Relaxed crystal structures

Pd2ZrGe (P63/mmc), relaxed in r2SCAN:
{"group": "P6_3/mmc", "cell": {"a": 4.29, "c": 8.551}, "sites": [["Pd", "4f", "1/3", "2/3", 0.5874], ["Zr", "2c", "1/3", "2/3", 0.25], ["Ge", "2a", 0, 0, 0]]}
